Relaxed structures from a DFT study of Al(N(CH3)2)(CH3)2 adsorbed on Al/Sc-terminated Al3Sc(111)

They can include metastable forms and reference structures, such as a clean host or a free molecule. Learned potentials proposed many of the starting structures, and made any amorphous part.

A slab (Al49C4H12NSc16), relaxed in rev-vdW-DF2 with the first 32 atoms held:
82
Lattice="11.5808 0 0 -5.7904 10.0292 0 0 0 25" pbc="T T F"
Sc 0 0 6
Al 2.895 0 6
Sc 5.79 0 6
Al 8.686 0 6
Al -1.448 2.507 6
Al 1.448 2.507 6
Al 4.343 2.507 6
Al 7.238 2.507 6
Sc -2.895 5.015 6
Al 0 5.015 6
Sc 2.895 5.015 6
Al 5.79 5.015 6
Al -4.343 7.522 6
Al -1.448 7.522 6
Al 1.448 7.522 6
Al 4.343 7.522 6
Al 1.448 0.836 8.364
Al 4.343 0.836 8.364
Al 7.238 0.836 8.364
Al 10.133 0.836 8.364
Sc 0 3.343 8.364
Al 2.895 3.343 8.364
Sc 5.79 3.343 8.364
Al 8.686 3.343 8.364
Al -1.448 5.85 8.364
Al 1.448 5.85 8.364
Al 4.343 5.85 8.364
Al 7.238 5.85 8.364
Sc -2.895 8.358 8.364
Al 0 8.358 8.364
Sc 2.895 8.358 8.364
Al 5.79 8.358 8.364
Sc 2.885 1.675 10.711
Al 5.773 1.689 10.732
Al 4.356 4.159 10.741
Sc 0 6.69 10.717
Sc 5.787 6.68 10.736
Al -1.489 9.172 10.748
Al -0.012 1.711 10.767
Sc 8.659 1.683 10.795
Al -1.451 4.18 10.771
Al 1.409 4.162 10.764
Al 7.212 4.174 10.794
Al -2.894 6.714 10.768
Al 2.898 6.718 10.766
Al -4.324 9.18 10.763
Al 1.474 9.182 10.751
Al 4.312 9.181 10.767
Sc 2.919 5.007 13.04
Sc -0.001 10.015 13.009
Sc 0 0.006 13.059
Al 4.392 2.51 13.138
Al -1.377 2.56 13.18
Sc -2.87 5.048 13.161
Al 0.063 4.981 13.174
Al 5.817 4.99 13.184
Al -4.312 7.581 13.21
Al -1.46 7.584 13.184
Al 2.879 9.933 13.218
Al -2.9 10.019 13.236
Al 1.456 2.511 13.264
Al 1.465 7.514 13.256
Al 4.339 7.521 13.256
Al 7.265 2.428 13.622
H -1.831 5.339 15.204
Al 7.052 4.516 15.6
N 7.225 2.548 15.664
H 5.122 2.257 15.884
H 9.345 2.499 15.875
C -2.7 5.286 15.899
H 6.107 0.781 16.119
H 8.529 0.946 16.194
C 6.068 1.875 16.293
C 8.448 2.042 16.318
H -2.851 6.316 16.26
H -2.303 4.692 16.742
H 4.69 4.749 16.691
H 5.572 6.289 16.73
C 5.683 5.198 16.849
H 6.069 2.048 17.384
H 8.436 2.264 17.401
H 5.973 5.008 17.898

A slab (Al49C4H12NSc16), relaxed in rev-vdW-DF2 with the first 32 atoms held:
82
Lattice="11.5808 0 0 -5.7904 10.0292 0 0 0 25" pbc="T T F"
Sc 0 0 6
Al 2.895 0 6
Sc 5.79 0 6
Al 8.686 0 6
Al -1.448 2.507 6
Al 1.448 2.507 6
Al 4.343 2.507 6
Al 7.238 2.507 6
Sc -2.895 5.015 6
Al 0 5.015 6
Sc 2.895 5.015 6
Al 5.79 5.015 6
Al -4.343 7.522 6
Al -1.448 7.522 6
Al 1.448 7.522 6
Al 4.343 7.522 6
Al 1.448 0.836 8.364
Al 4.343 0.836 8.364
Al 7.238 0.836 8.364
Al 10.133 0.836 8.364
Sc 0 3.343 8.364
Al 2.895 3.343 8.364
Sc 5.79 3.343 8.364
Al 8.686 3.343 8.364
Al -1.448 5.85 8.364
Al 1.448 5.85 8.364
Al 4.343 5.85 8.364
Al 7.238 5.85 8.364
Sc -2.895 8.358 8.364
Al 0 8.358 8.364
Sc 2.895 8.358 8.364
Al 5.79 8.358 8.364
Al 0.008 1.7 10.744
Sc 2.896 1.669 10.709
Sc 8.689 1.682 10.738
Al 1.438 4.164 10.732
Al 4.375 4.162 10.742
Sc 5.784 6.691 10.717
Al 5.789 1.708 10.768
Al -1.441 4.172 10.785
Al 7.21 4.172 10.767
Al -2.895 6.695 10.775
Sc 0 6.663 10.794
Al 2.888 6.727 10.754
Al -4.315 9.178 10.759
Al -1.48 9.17 10.768
Al 1.468 9.18 10.765
Al 4.311 9.187 10.767
Sc -0.006 0.029 13.042
Sc 2.906 5.027 13.009
Sc 5.784 0.002 13.057
Al 1.433 2.548 13.143
Al 4.348 2.523 13.238
Al 7.178 2.505 13.221
Al -1.442 2.558 13.177
Al 5.738 4.973 13.172
Sc 8.643 5.025 13.156
Al -4.35 7.603 13.178
Al -1.522 7.565 13.19
Al 1.531 7.569 13.218
Al 2.891 10.026 13.249
Al 2.881 0.002 13.254
Al 4.348 7.544 13.266
Al 0.043 5.084 13.606
H 7.867 5.753 15.211
Al -1.633 3.852 15.596
N -0.027 5.001 15.652
H 1.296 3.341 15.871
C 8.354 5.029 15.903
H -1.067 6.848 15.872
H 2.063 4.941 16.104
H 0.687 6.941 16.179
C 1.143 4.349 16.28
H 7.546 4.369 16.256
C -0.213 6.311 16.309
H -0.613 1.704 16.676
H 9.195 1.664 16.723
C 10.071 2.322 16.84
H -2.924 5.668 16.752
H 0.997 4.263 17.372
H -0.39 6.184 17.392
H -1.492 2.666 17.889

A slab (Al49C4H12NSc16), relaxed in rev-vdW-DF2 with the first 32 atoms held:
82
Lattice="11.5808 0 0 -5.7904 10.0292 0 0 0 25" pbc="T T F"
Sc 0 0 6
Al 2.895 0 6
Sc 5.79 0 6
Al 8.686 0 6
Al -1.448 2.507 6
Al 1.448 2.507 6
Al 4.343 2.507 6
Al 7.238 2.507 6
Sc -2.895 5.015 6
Al 0 5.015 6
Sc 2.895 5.015 6
Al 5.79 5.015 6
Al -4.343 7.522 6
Al -1.448 7.522 6
Al 1.448 7.522 6
Al 4.343 7.522 6
Al 1.448 0.836 8.364
Al 4.343 0.836 8.364
Al 7.238 0.836 8.364
Al 10.133 0.836 8.364
Sc 0 3.343 8.364
Al 2.895 3.343 8.364
Sc 5.79 3.343 8.364
Al 8.686 3.343 8.364
Al -1.448 5.85 8.364
Al 1.448 5.85 8.364
Al 4.343 5.85 8.364
Al 7.238 5.85 8.364
Sc -2.895 8.358 8.364
Al 0 8.358 8.364
Sc 2.895 8.358 8.364
Al 5.79 8.358 8.364
Sc 2.893 1.682 10.711
Sc 8.684 1.679 10.713
Sc -0.005 6.694 10.714
Sc 5.788 6.676 10.703
Al -0.002 1.681 10.805
Al 5.788 1.714 10.769
Al -1.422 4.171 10.761
Al 1.41 4.167 10.768
Al 4.364 4.169 10.76
Al 7.209 4.165 10.763
Al -2.897 6.721 10.759
Al 2.891 6.724 10.759
Al -4.351 9.19 10.816
Al -1.485 9.18 10.769
Al 1.47 9.182 10.761
Al 4.343 9.185 10.82
Sc 2.9 5.027 13.049
Sc 5.786 0.004 13.054
Sc -2.903 5.029 13.052
Al 2.84 9.99 13.147
Al -1.431 2.593 13.177
Al 1.438 2.578 13.194
Al 5.781 4.993 13.212
Al -4.338 7.533 13.231
Al -1.469 7.533 13.246
Al 1.469 7.539 13.237
Al 4.338 7.518 13.242
Al -2.862 9.998 13.156
Al 4.355 2.535 13.258
Al 7.227 2.524 13.268
Al -0.006 5.021 13.253
Sc -0.004 0.024 13.355
N -0.012 0.044 15.654
Al 5.815 8.135 15.757
H 2.099 0.245 15.903
H 9.448 0.162 15.871
H 10.305 1.713 16.089
H 1.178 1.76 16.11
H 3.214 7.748 16.201
H -3.152 7.846 16.187
C 10.361 0.624 16.276
C 1.163 0.669 16.295
H 4.163 6.268 16.462
H 7.537 6.335 16.472
C -4.094 7.431 16.576
C 4.174 7.364 16.578
H 1.15 0.513 17.392
H 10.363 0.469 17.373
H -4.136 7.65 17.659
H 4.216 7.572 17.664

A slab (Al49C4H12NSc16), relaxed in rev-vdW-DF2 with the first 32 atoms held:
82
Lattice="11.5808 0 0 -5.7904 10.0292 0 0 0 25" pbc="T T F"
Sc 0 0 6
Al 2.895 0 6
Sc 5.79 0 6
Al 8.686 0 6
Al -1.448 2.507 6
Al 1.448 2.507 6
Al 4.343 2.507 6
Al 7.238 2.507 6
Sc -2.895 5.015 6
Al 0 5.015 6
Sc 2.895 5.015 6
Al 5.79 5.015 6
Al -4.343 7.522 6
Al -1.448 7.522 6
Al 1.448 7.522 6
Al 4.343 7.522 6
Al 1.448 0.836 8.364
Al 4.343 0.836 8.364
Al 7.238 0.836 8.364
Al 10.133 0.836 8.364
Sc 0 3.343 8.364
Al 2.895 3.343 8.364
Sc 5.79 3.343 8.364
Al 8.686 3.343 8.364
Al -1.448 5.85 8.364
Al 1.448 5.85 8.364
Al 4.343 5.85 8.364
Al 7.238 5.85 8.364
Sc -2.895 8.358 8.364
Al 0 8.358 8.364
Sc 2.895 8.358 8.364
Al 5.79 8.358 8.364
Sc 2.891 1.674 10.718
Sc 8.68 1.674 10.717
Al 1.427 4.155 10.748
Al 4.371 4.166 10.746
Al 2.889 6.716 10.742
Sc 5.782 6.692 10.709
Al 1.457 9.18 10.749
Al -0.006 1.713 10.77
Al 5.786 1.71 10.763
Al -1.457 4.175 10.777
Al 7.216 4.18 10.776
Al -2.894 6.707 10.808
Sc -0.001 6.657 10.778
Al -4.323 9.186 10.77
Al -1.479 9.183 10.753
Al 4.302 9.179 10.773
Sc 5.78 0.002 13.047
Sc 2.896 5.031 13.014
Sc -0.013 0.027 13.055
Al 1.498 7.575 13.141
Al 1.455 2.539 13.212
Al 4.353 2.532 13.242
Al 7.181 2.491 13.185
Al -1.433 2.562 13.168
Al 5.735 4.992 13.177
Sc 8.64 5.032 13.184
Al -1.502 7.55 13.206
Al -4.377 7.581 13.214
Al -2.912 10.019 13.243
Al 4.326 7.548 13.254
Al 2.88 10.026 13.258
Al 0.022 4.961 13.637
H 7.913 4.247 15.238
Al -1.684 6.257 15.612
N -0.022 5.196 15.676
H 1.199 6.941 15.819
C 8.353 5.014 15.916
H -0.954 3.303 15.976
H 2.071 5.399 16.074
H 0.803 3.321 16.269
H 7.506 5.63 16.258
C 1.119 5.935 16.256
C -0.129 3.904 16.385
H -0.786 8.454 16.712
H 8.692 4.41 16.777
H -2.558 8.382 16.762
C -1.641 7.779 16.871
H 0.994 6.045 17.349
H -0.305 4.066 17.464
H -1.599 7.426 17.916

A slab (Al49C4H12NSc16), relaxed in rev-vdW-DF2 with the first 32 atoms held:
82
Lattice="11.5808 0 0 -5.7904 10.0292 0 0 0 25" pbc="T T F"
Sc 0 0 6
Al 2.895 0 6
Sc 5.79 0 6
Al 8.686 0 6
Al -1.448 2.507 6
Al 1.448 2.507 6
Al 4.343 2.507 6
Al 7.238 2.507 6
Sc -2.895 5.015 6
Al 0 5.015 6
Sc 2.895 5.015 6
Al 5.79 5.015 6
Al -4.343 7.522 6
Al -1.448 7.522 6
Al 1.448 7.522 6
Al 4.343 7.522 6
Al 1.448 0.836 8.364
Al 4.343 0.836 8.364
Al 7.238 0.836 8.364
Al 10.133 0.836 8.364
Sc 0 3.343 8.364
Al 2.895 3.343 8.364
Sc 5.79 3.343 8.364
Al 8.686 3.343 8.364
Al -1.448 5.85 8.364
Al 1.448 5.85 8.364
Al 4.343 5.85 8.364
Al 7.238 5.85 8.364
Sc -2.895 8.358 8.364
Al 0 8.358 8.364
Sc 2.895 8.358 8.364
Al 5.79 8.358 8.364
Al 0.01 1.701 10.747
Sc 2.891 1.674 10.718
Sc -0.006 6.689 10.716
Sc 5.781 6.691 10.709
Al -4.318 9.176 10.746
Al 1.464 9.192 10.749
Al 4.314 9.184 10.742
Al 5.783 1.704 10.752
Sc 8.71 1.687 10.778
Al -1.449 4.189 10.778
Al 1.408 4.163 10.771
Al 4.359 4.166 10.771
Al 7.22 4.168 10.808
Al -2.908 6.705 10.776
Al 2.887 6.728 10.773
Al -1.484 9.178 10.763
Sc 5.782 0.008 13.047
Sc 5.776 10.02 13.013
Sc 2.865 5.012 13.055
Al 2.874 9.959 13.14
Al 1.423 2.485 13.213
Al 4.342 2.527 13.243
Al 7.186 2.54 13.205
Al -0.041 4.974 13.168
Al 5.721 5.014 13.214
Sc 8.647 5.045 13.184
Al -4.352 7.581 13.177
Al -1.462 7.579 13.185
Al -2.912 10.008 13.242
Al 1.442 7.536 13.258
Al 4.311 7.523 13.254
Al -1.392 2.514 13.638
H -2.621 6.069 15.235
Al 8.21 3.346 15.613
N 9.958 2.436 15.678
H 9.062 0.504 15.819
C -3.064 5.306 15.914
H -0.449 4.189 15.976
H 10.832 0.525 16.079
C 9.889 1.079 16.259
H 0.413 2.659 16.273
H 7.559 5.732 16.253
C -0.558 3.175 16.386
H 6.763 1.47 16.718
H 5.925 3.032 16.744
H -2.372 5.317 16.776
C 6.908 2.551 16.869
H 9.73 1.131 17.351
H -0.788 3.248 17.465
H 7.222 2.704 17.916
